Relaxed structures: Cmcm ScGe(010) on F-43m AlSb(100)

5 cells of ScGe(010) on 4 of AlSb(100), with [10-2] along [01-1]; the film is strained by +3.8% and −2.7% in the plane and +0.2% along its normal. The learned potential PET-MAD placed the film on the substrate, for up to three pairs of terminations. DFT then relaxed up to 6 Å on each side of the interface, with the rest of the substrate held and the rest of the film rigid, and the same atoms of each slab alone.

The interface (32 Al, 30 Ge, 32 Sb and 30 Sc atoms), relaxed in r2SCAN+rVV10:
124
Lattice="0 8.7189 0 -8.7189 0 0 0 0 50.4" pbc="T T F"
Sb -2.444 0.012 6.748
Sb -6.804 4.372 6.748
Sb -6.259 0.012 6.754
Sb -1.899 4.371 6.754
Al -8.712 0.039 7.487
Al -4.352 4.399 7.487
Al -6.523 2.194 8.334
Al -2.176 2.189 8.335
Al -6.535 6.549 8.335
Al -2.163 6.553 8.334
Sb -8.709 2.143 9.926
Sb -4.35 2.217 9.932
Sb -4.349 6.503 9.926
Sb -8.709 6.577 9.932
Al -4.359 0 11.464
Al 0 0 11.464
Al -4.359 4.359 11.464
Al 0 4.359 11.464
Sb -6.539 0 13.005
Sb -2.18 0 13.005
Sb -6.539 4.359 13.005
Sb -2.18 4.359 13.005
Al -6.539 2.18 14.547
Al -2.18 2.18 14.547
Al -6.539 6.539 14.547
Al -2.18 6.539 14.547
Sb -4.359 2.18 16.088
Sb 0 2.18 16.088
Sb -4.359 6.539 16.088
Sb 0 6.539 16.088
Al -4.359 0 17.629
Al 0 0 17.629
Al -4.359 4.359 17.629
Al 0 4.359 17.629
Sb -6.539 0 19.171
Sb -2.18 0 19.171
Sb -6.539 4.359 19.171
Sb -2.18 4.359 19.171
Al -6.539 2.18 20.712
Al -2.18 2.18 20.712
Al -6.539 6.539 20.712
Al -2.18 6.539 20.712
Sb -4.359 2.18 22.253
Sb 0 2.18 22.253
Sb -4.359 6.539 22.253
Sb 0 6.539 22.253
Al -4.359 0 23.795
Al 0 0 23.795
Al -4.359 4.359 23.795
Al 0 4.359 23.795
Sb -6.51 0.033 25.335
Sb -6.569 4.338 25.335
Sb -2.162 4.363 25.326
Sb -2.198 8.716 25.327
Al -6.545 6.546 26.819
Al -6.543 2.186 26.928
Al -2.184 2.181 26.871
Al -2.18 6.538 26.902
Sb -4.408 6.06 28.383
Sb -8.676 7.055 28.384
Sb -0.035 2.043 28.46
Sb -4.334 2.349 28.458
Al -0.9 4.61 29.077
Al -3.479 8.503 29.081
Sc -6.554 6.558 30.822
Sc -3.226 4.732 30.88
Sc -1.157 8.383 30.882
Sc -4.804 1.421 31.162
Sc -8.3 2.977 31.162
Ge -0.5 5.63 31.503
Ge -3.887 7.487 31.504
Ge -7.338 0.413 31.576
Ge -2.192 2.199 31.587
Ge -5.765 3.987 31.573
Ge -3.056 0.456 33.328
Ge -1.33 3.944 33.327
Ge -4.834 5.688 33.318
Ge -8.271 7.432 33.318
Ge -6.552 2.201 33.413
Sc -0.427 1.305 33.845
Sc -3.959 3.096 33.844
Sc -7.434 4.821 33.844
Sc -2.193 6.56 33.765
Sc -5.671 8.299 33.845
Sc -3.065 0.457 36.095
Sc -6.552 2.201 36.095
Sc -1.321 3.945 36.095
Sc -4.808 5.688 36.095
Sc -8.296 7.432 36.095
Ge -0.449 1.329 36.584
Ge -3.937 3.073 36.584
Ge -7.424 4.817 36.584
Ge -2.193 6.561 36.584
Ge -5.681 8.305 36.584
Ge -4.806 1.331 38.386
Ge -8.294 3.074 38.386
Ge -3.062 4.818 38.386
Ge -6.55 6.562 38.386
Ge -1.319 8.306 38.386
Sc -7.422 0.459 38.874
Sc -2.19 2.203 38.874
Sc -5.678 3.946 38.874
Sc -0.447 5.69 38.874
Sc -3.934 7.434 38.874
Sc -4.804 1.338 41.133
Sc -8.292 3.082 41.133
Sc -3.061 4.825 41.133
Sc -6.548 6.569 41.133
Sc -1.317 8.313 41.133
Ge -7.422 0.466 41.605
Ge -2.191 2.21 41.605
Ge -5.678 3.954 41.605
Ge -0.447 5.697 41.605
Ge -3.935 7.441 41.605
Ge -3.06 0.473 43.52
Ge -6.547 2.217 43.52
Ge -1.316 3.96 43.52
Ge -4.804 5.704 43.52
Ge -8.291 7.448 43.52
Sc -0.444 1.344 43.756
Sc -3.932 3.088 43.756
Sc -7.42 4.832 43.756
Sc -2.188 6.575 43.756
Sc -5.676 8.319 43.756

The strained slab of Cmcm ScGe(010) alone (30 Ge and 30 Sc atoms), relaxed in r2SCAN+rVV10:
60
Lattice="0 8.7189 0 -8.7189 0 0 0 0 25.6" pbc="T T F"
Sc -4.817 1.325 6.503
Sc -8.305 3.07 6.503
Sc -3.074 4.813 6.503
Sc -6.561 6.557 6.503
Sc -1.33 8.3 6.503
Ge -7.433 0.454 6.712
Ge -2.202 2.198 6.712
Ge -5.689 3.942 6.714
Ge -0.458 5.686 6.714
Ge -3.946 7.429 6.713
Ge -3.072 0.455 8.69
Ge -6.56 2.199 8.69
Ge -1.329 3.942 8.69
Ge -4.816 5.686 8.69
Ge -8.304 7.43 8.69
Sc -0.456 1.328 9.124
Sc -3.944 3.071 9.125
Sc -7.432 4.815 9.125
Sc -2.2 6.559 9.125
Sc -5.688 8.303 9.124
Sc -3.069 0.459 11.414
Sc -6.557 2.203 11.414
Sc -1.326 3.947 11.414
Sc -4.813 5.691 11.414
Sc -8.301 7.434 11.414
Ge -0.454 1.332 11.902
Ge -3.942 3.075 11.902
Ge -7.429 4.819 11.902
Ge -2.198 6.563 11.902
Ge -5.685 8.307 11.902
Ge -4.811 1.333 13.705
Ge -8.299 3.076 13.705
Ge -3.067 4.82 13.705
Ge -6.555 6.564 13.705
Ge -1.323 8.308 13.705
Sc -7.426 0.461 14.193
Sc -2.195 2.205 14.193
Sc -5.683 3.949 14.193
Sc -0.451 5.692 14.193
Sc -3.939 7.436 14.193
Sc -4.809 1.34 16.452
Sc -8.297 3.084 16.452
Sc -3.065 4.827 16.452
Sc -6.553 6.571 16.452
Sc -1.322 8.315 16.452
Ge -7.427 0.468 16.924
Ge -2.196 2.212 16.924
Ge -5.683 3.956 16.924
Ge -0.452 5.699 16.924
Ge -3.939 7.443 16.924
Ge -3.065 0.475 18.839
Ge -6.552 2.219 18.839
Ge -1.321 3.962 18.839
Ge -4.808 5.706 18.839
Ge -8.296 7.45 18.839
Sc -0.449 1.346 19.075
Sc -3.937 3.09 19.075
Sc -7.424 4.834 19.075
Sc -2.193 6.577 19.075
Sc -5.68 8.321 19.075

The interface (32 Al, 30 Ge, 32 Sb and 30 Sc atoms), relaxed in r2SCAN+rVV10:
124
Lattice="0 8.7189 0 -8.7189 0 0 0 0 51.84" pbc="T T F"
Sb -2.275 0.003 6.511
Sb -6.635 4.363 6.511
Al -2.163 1.557 8.519
Al -6.527 2.814 8.525
Al -6.522 5.917 8.519
Al -2.167 7.173 8.525
Sb -8.706 2.181 9.921
Sb -4.342 2.196 9.914
Sb -4.346 6.54 9.921
Sb -8.702 6.556 9.914
Al -8.699 0.006 11.477
Al -4.381 0.01 11.466
Al -4.339 4.366 11.477
Al -0.022 4.369 11.466
Sb -6.539 0 13.005
Sb -2.18 0 13.005
Sb -6.539 4.359 13.005
Sb -2.18 4.359 13.005
Al -6.539 2.18 14.547
Al -2.18 2.18 14.547
Al -6.539 6.539 14.547
Al -2.18 6.539 14.547
Sb -4.359 2.18 16.088
Sb 0 2.18 16.088
Sb -4.359 6.539 16.088
Sb 0 6.539 16.088
Al -4.359 0 17.629
Al 0 0 17.629
Al -4.359 4.359 17.629
Al 0 4.359 17.629
Sb -6.539 0 19.171
Sb -2.18 0 19.171
Sb -6.539 4.359 19.171
Sb -2.18 4.359 19.171
Al -6.539 2.18 20.712
Al -2.18 2.18 20.712
Al -6.539 6.539 20.712
Al -2.18 6.539 20.712
Sb -4.359 2.18 22.253
Sb 0 2.18 22.253
Sb -4.359 6.539 22.253
Sb 0 6.539 22.253
Al -4.359 0 23.794
Al 0 0 23.794
Al -4.359 4.359 23.794
Al 0 4.359 23.794
Sb -6.539 0 25.336
Sb -2.18 0 25.336
Sb -6.539 4.359 25.336
Sb -2.18 4.359 25.336
Al -6.573 2.15 26.842
Al -2.189 2.23 26.895
Al -2.155 6.486 26.904
Al -6.467 6.562 26.86
Sb -4.426 2.217 28.386
Sb -8.703 2.296 28.422
Sb -8.629 6.489 28.383
Sb -4.338 6.36 28.483
Al -0.383 0.013 29.751
Al -4.014 8.687 29.75
Al -8.114 4.424 30.11
Al -4.936 4.198 30.21
Sb -2.127 4.416 30.67
Sb -6.566 0.02 30.912
Ge -2.212 0.043 31.526
Sc -3.037 2.565 32.694
Sc -6.569 4.413 32.715
Sc -1.422 6.283 32.739
Sc -8.557 0.977 32.772
Sc -4.598 7.843 32.792
Ge -0.492 3.631 32.992
Ge -3.947 5.21 33.129
Ge -5.695 1.773 33.171
Ge -7.463 7.044 33.186
Ge -6.574 0.048 34.97
Ge -1.349 1.78 35
Ge -4.845 3.54 35.026
Ge -8.324 5.271 35.019
Ge -3.1 7.028 35.021
Sc -3.914 0.92 35.478
Sc -7.459 2.657 35.472
Sc -2.215 4.396 35.472
Sc -5.716 6.153 35.486
Sc -0.519 7.894 35.486
Sc -6.581 0.045 37.757
Sc -1.35 1.789 37.757
Sc -4.837 3.533 37.757
Sc -8.325 5.276 37.757
Sc -3.094 7.02 37.757
Ge -3.966 0.917 38.246
Ge -7.453 2.661 38.246
Ge -2.222 4.405 38.246
Ge -5.709 6.149 38.246
Ge -0.478 7.893 38.246
Ge -8.323 0.919 40.048
Ge -3.091 2.662 40.048
Ge -6.579 4.406 40.048
Ge -1.348 6.15 40.048
Ge -4.835 7.894 40.048
Sc -2.219 0.047 40.536
Sc -5.707 1.791 40.536
Sc -0.475 3.534 40.536
Sc -3.963 5.278 40.536
Sc -7.45 7.022 40.536
Sc -8.321 0.926 42.796
Sc -3.09 2.67 42.796
Sc -6.577 4.413 42.796
Sc -1.346 6.157 42.796
Sc -4.833 7.901 42.796
Ge -2.22 0.054 43.267
Ge -5.707 1.798 43.267
Ge -0.476 3.541 43.267
Ge -3.964 5.285 43.267
Ge -7.451 7.029 43.267
Ge -6.576 0.061 45.182
Ge -1.345 1.805 45.182
Ge -4.832 3.548 45.182
Ge -8.32 5.292 45.182
Ge -3.089 7.036 45.182
Sc -3.961 0.932 45.419
Sc -7.449 2.676 45.419
Sc -2.217 4.419 45.419
Sc -5.705 6.163 45.419
Sc -0.473 7.907 45.419
